Relaxed structures: P-4m2 AlGaAs2(100) [zincblende (110)] on Fdd2 Au2O3(110)

3 cells of AlGaAs2(100) on 2 of Au2O3(110), with [010] along [001]; the film is strained by −2.3% and −3.7% in the plane and +1.8% along its normal. The learned potential PET-MAD placed the film on the substrate, for up to three pairs of terminations. DFT then relaxed up to 6 Å on each side of the interface, with the rest of the substrate held and the rest of the film rigid, and the same atoms of each slab alone.

The strained slab of P-4m2 AlGaAs2(100) [zincblende (110)] alone (18 Al, 36 As and 18 Ga atoms), relaxed in r2SCAN+rVV10:
72
Lattice="3.8468 0 0 0 16.63 0 0 0 36" pbc="T T F"
As 0.498 1.965 6.533
As 0.498 7.509 6.533
As 0.499 13.051 6.532
Al 2.421 0.749 7.234
Al 2.421 6.292 7.234
Al 2.421 11.835 7.234
Ga 0.501 3.065 8.744
Ga 0.501 8.608 8.744
Ga 0.501 14.151 8.744
As 2.424 4.522 8.866
As 2.424 10.065 8.866
As 2.424 15.608 8.866
Al 2.423 0.325 10.902
As 0.5 1.773 10.854
Al 2.423 5.868 10.902
As 0.5 7.316 10.854
Al 2.423 11.412 10.902
As 0.499 12.859 10.854
Ga 0.499 3.082 12.919
As 2.423 4.522 12.919
Ga 0.499 8.625 12.919
As 2.423 10.065 12.919
Ga 0.499 14.168 12.919
As 2.423 15.609 12.919
Al 2.424 0.306 14.953
As 0.501 1.731 14.953
Al 2.424 5.849 14.953
As 0.501 7.274 14.953
Al 2.424 11.393 14.953
As 0.501 12.818 14.953
Ga 0.499 3.082 16.987
As 2.423 4.522 16.987
Ga 0.499 8.625 16.987
As 2.423 10.065 16.987
Ga 0.499 14.168 16.987
As 2.423 15.609 16.987
Al 2.424 0.306 19.021
As 0.501 1.731 19.021
Al 2.424 5.849 19.021
As 0.501 7.274 19.021
Al 2.424 11.393 19.021
As 0.501 12.818 19.021
Ga 0.499 3.082 21.055
As 2.423 4.522 21.055
Ga 0.499 8.625 21.055
As 2.423 10.065 21.055
Ga 0.499 14.168 21.055
As 2.423 15.609 21.055
Al 2.424 0.306 23.089
As 0.501 1.731 23.089
Al 2.424 5.849 23.089
As 0.501 7.274 23.089
Al 2.424 11.393 23.089
As 0.501 12.818 23.089
Ga 0.504 3.103 25.089
Ga 0.504 8.646 25.089
Ga 0.504 14.19 25.089
As 2.427 4.553 25.15
As 2.427 10.096 25.15
As 2.427 15.639 25.15
As 0.505 1.732 27.11
As 0.505 7.276 27.11
As 0.505 12.819 27.11
Al 2.429 0.293 27.267
Al 2.429 5.836 27.267
Al 2.429 11.38 27.267
Ga 0.5 3.514 28.716
Ga 0.5 9.057 28.716
Ga 0.5 14.6 28.716
As 2.424 4.701 29.452
As 2.424 10.244 29.452
As 2.424 15.787 29.452

The interface (18 Al, 36 As, 48 Au, 18 Ga and 72 O atoms), relaxed in r2SCAN+rVV10:
192
Lattice="3.8468 0 0 0 16.63 0 0 0 61.44" pbc="T T F"
O 0.167 3.611 6.626
O 0.167 11.926 6.626
Au 0.316 5.36 7.526
Au 0.316 13.675 7.526
O 3.359 1.013 7.768
O 3.359 9.328 7.768
Au 2.754 2.865 7.946
Au 2.754 11.18 7.946
O 2.236 5.011 7.99
O 2.236 13.326 7.99
O 0.481 6.811 9.011
O 0.481 15.126 9.011
Au 0.859 0.483 9.133
Au 0.859 8.798 9.133
O 1.38 2.389 9.393
O 1.38 10.704 9.393
Au 1.891 5.619 9.948
Au 1.891 13.934 9.948
O 2.157 0.024 10.577
O 3.134 4.237 10.587
O 2.157 8.339 10.577
O 3.134 12.552 10.587
Au 1.898 2.879 11.302
Au 1.898 11.194 11.302
O 1.437 6.025 11.85
O 1.437 14.34 11.85
O 0.482 1.623 12.123
Au 0.94 7.958 12.063
O 0.482 9.938 12.123
Au 0.94 16.273 12.063
O 2.405 3.504 13.168
Au 2.864 5.484 13.228
O 2.405 11.819 13.168
Au 2.864 13.799 13.228
O 3.367 7.418 13.465
O 3.367 15.733 13.465
Au 3.825 2.235 13.973
Au 3.825 10.55 13.973
O 1.222 0.893 14.684
O 0.26 5.05 14.684
O 1.222 9.208 14.684
O 0.26 13.365 14.684
Au 3.825 7.865 15.395
Au 3.825 16.18 15.395
O 3.367 2.683 15.903
O 3.367 10.998 15.903
Au 2.864 4.617 16.14
Au 2.864 12.932 16.14
O 2.405 6.597 16.199
O 2.405 14.912 16.199
O 0.482 0.162 17.245
O 0.482 8.477 17.245
Au 0.94 2.143 17.304
Au 0.94 10.458 17.304
O 1.444 4.077 17.541
O 1.444 12.392 17.541
Au 1.902 7.209 18.049
Au 1.902 15.524 18.049
O 2.184 1.709 18.76
O 3.146 5.867 18.76
O 2.184 10.024 18.76
O 3.146 14.182 18.76
Au 1.902 4.524 19.471
Au 1.902 12.839 19.471
O 1.444 7.656 19.979
O 1.444 15.971 19.979
Au 0.94 1.275 20.216
Au 0.94 9.59 20.216
O 0.482 3.256 20.276
O 0.482 11.571 20.276
O 2.405 5.136 21.321
O 2.405 13.451 21.321
Au 2.864 7.116 21.381
Au 2.864 15.431 21.381
O 3.367 0.735 21.618
O 3.367 9.05 21.618
Au 3.825 3.868 22.126
Au 3.825 12.183 22.126
O 1.222 2.525 22.837
O 0.26 6.683 22.837
O 1.222 10.84 22.837
O 0.26 14.998 22.837
Au 3.825 1.183 23.548
Au 3.825 9.498 23.548
O 3.367 4.315 24.056
O 3.367 12.63 24.056
Au 2.864 6.249 24.293
Au 2.864 14.564 24.293
O 2.405 8.229 24.353
O 2.405 16.544 24.353
O 0.407 1.795 25.398
O 0.486 10.129 25.367
Au 0.967 12.107 25.427
Au 0.905 3.759 25.466
O 1.457 5.68 25.695
O 1.481 14.042 25.741
Au 1.794 0.528 26.238
Au 1.868 8.83 26.167
O 2.278 11.642 26.789
O 2.103 3.273 26.932
O 3.103 7.509 26.912
O 3.114 15.916 26.981
Au 1.862 6.17 27.608
Au 2.052 14.434 27.664
O 1.349 9.253 28.002
O 1.228 0.974 28.156
Au 1.119 11.16 28.275
Au 0.924 2.923 28.434
O 0.535 4.895 28.426
O 0.741 13.086 28.491
O 2.177 6.846 29.498
O 2.704 14.974 29.532
Au 3.066 8.676 29.655
Au 3.102 0.321 29.803
O 0.007 10.57 29.86
O 3.568 2.297 30.18
Au 3.536 5.658 30.291
Au 0.218 13.735 30.419
O 0.906 4.314 31.228
Ga 0.963 10.549 31.413
O 1.181 12.406 31.715
As 3.681 2.987 31.857
Ga 2.109 16.352 32.031
Ga 2.283 5.085 32.231
As 0.176 14.981 32.457
As 2.917 9.75 32.684
Al 0.873 12.89 33.454
Al 3.708 7.875 34.136
Al 0.456 2.108 34.219
As 1.824 6.366 34.192
As 2.357 0.741 34.27
As 2.777 11.68 34.278
As 0.459 14.381 36.057
As 0.217 3.547 36.172
Ga 2.12 4.98 36.217
As 0.425 9.017 36.216
Ga 2.371 10.465 36.305
Ga 2.37 15.824 36.273
As 2.286 0.739 38.24
Al 0.362 2.164 38.241
As 2.286 6.283 38.24
Al 0.362 7.708 38.241
As 2.286 11.826 38.24
Al 0.362 13.251 38.241
As 0.361 3.492 40.275
Ga 2.284 4.932 40.274
As 0.361 9.035 40.275
Ga 2.284 10.476 40.274
As 0.361 14.578 40.275
Ga 2.284 16.019 40.274
As 2.286 0.739 42.308
Al 0.362 2.164 42.308
As 2.286 6.283 42.308
Al 0.362 7.708 42.308
As 2.286 11.826 42.308
Al 0.362 13.251 42.308
As 0.361 3.492 44.342
Ga 2.284 4.932 44.342
As 0.361 9.035 44.342
Ga 2.284 10.476 44.342
As 0.361 14.578 44.342
Ga 2.284 16.019 44.342
As 2.286 0.739 46.376
Al 0.362 2.164 46.376
As 2.286 6.283 46.376
Al 0.362 7.708 46.376
As 2.286 11.826 46.376
Al 0.362 13.251 46.376
As 0.361 3.492 48.41
Ga 2.284 4.932 48.41
As 0.361 9.035 48.41
Ga 2.284 10.476 48.41
As 0.361 14.578 48.41
Ga 2.284 16.019 48.41
Al 0.361 2.147 50.423
Al 0.361 7.69 50.423
Al 0.361 13.234 50.423
As 2.284 0.709 50.463
As 2.284 6.252 50.463
As 2.284 11.796 50.463
As 0.365 3.494 52.45
As 0.365 9.037 52.45
As 0.365 14.581 52.45
Ga 2.289 4.949 52.572
Ga 2.289 10.492 52.572
Ga 2.289 16.035 52.572
Al 0.356 1.723 54.081
Al 0.356 7.267 54.081
Al 0.356 12.81 54.081
As 2.281 0.51 54.779
As 2.281 6.054 54.779
As 2.281 11.597 54.779

The strained slab of P-4m2 AlGaAs2(100) [zincblende (110)] alone (18 Al, 36 As and 18 Ga atoms), relaxed in r2SCAN+rVV10:
72
Lattice="3.8468 0 0 0 16.63 0 0 0 36" pbc="T T F"
As 0.31 3.344 6.539
As 0.31 8.886 6.539
As 0.31 14.429 6.539
Ga 2.233 4.541 7.271
Ga 2.233 10.084 7.271
Ga 2.233 15.627 7.271
Al 0.31 2.213 8.73
Al 0.31 7.757 8.731
Al 0.31 13.3 8.731
As 2.233 0.768 8.884
As 2.234 6.311 8.884
As 2.233 11.854 8.884
As 0.311 3.495 10.843
As 0.31 9.039 10.843
As 0.31 14.582 10.843
Ga 2.234 4.943 10.908
Ga 2.234 10.486 10.908
Ga 2.234 16.03 10.908
As 2.234 0.765 12.911
Al 0.31 2.19 12.911
As 2.234 6.308 12.911
Al 0.31 7.733 12.911
As 2.234 11.851 12.911
Al 0.31 13.277 12.911
As 0.309 3.517 14.944
Ga 2.232 4.958 14.944
As 0.309 9.06 14.944
Ga 2.232 10.501 14.944
As 0.309 14.604 14.944
Ga 2.232 16.044 14.944
As 2.234 0.765 16.978
Al 0.31 2.19 16.978
As 2.234 6.308 16.978
Al 0.31 7.733 16.978
As 2.234 11.851 16.978
Al 0.31 13.277 16.978
As 0.309 3.517 19.012
Ga 2.232 4.958 19.012
As 0.309 9.06 19.012
Ga 2.232 10.501 19.012
As 0.309 14.604 19.012
Ga 2.232 16.044 19.012
As 2.234 0.765 21.046
Al 0.31 2.19 21.046
As 2.234 6.308 21.046
Al 0.31 7.733 21.046
As 2.234 11.851 21.046
Al 0.31 13.277 21.046
As 0.309 3.517 23.08
Ga 2.232 4.958 23.08
As 0.309 9.06 23.08
Ga 2.232 10.501 23.08
As 0.309 14.604 23.08
Ga 2.232 16.044 23.08
As 2.233 0.734 25.133
Al 0.309 2.172 25.093
As 2.233 6.278 25.133
Al 0.309 7.716 25.093
As 2.233 11.821 25.133
Al 0.309 13.259 25.093
As 0.313 3.519 27.12
As 0.313 9.063 27.12
As 0.313 14.606 27.12
Ga 2.237 4.974 27.242
Ga 2.237 10.518 27.242
Ga 2.237 16.061 27.242
Al 0.304 1.749 28.751
Al 0.304 7.292 28.751
Al 0.304 12.835 28.751
As 2.229 0.536 29.449
As 2.229 6.079 29.449
As 2.229 11.622 29.449
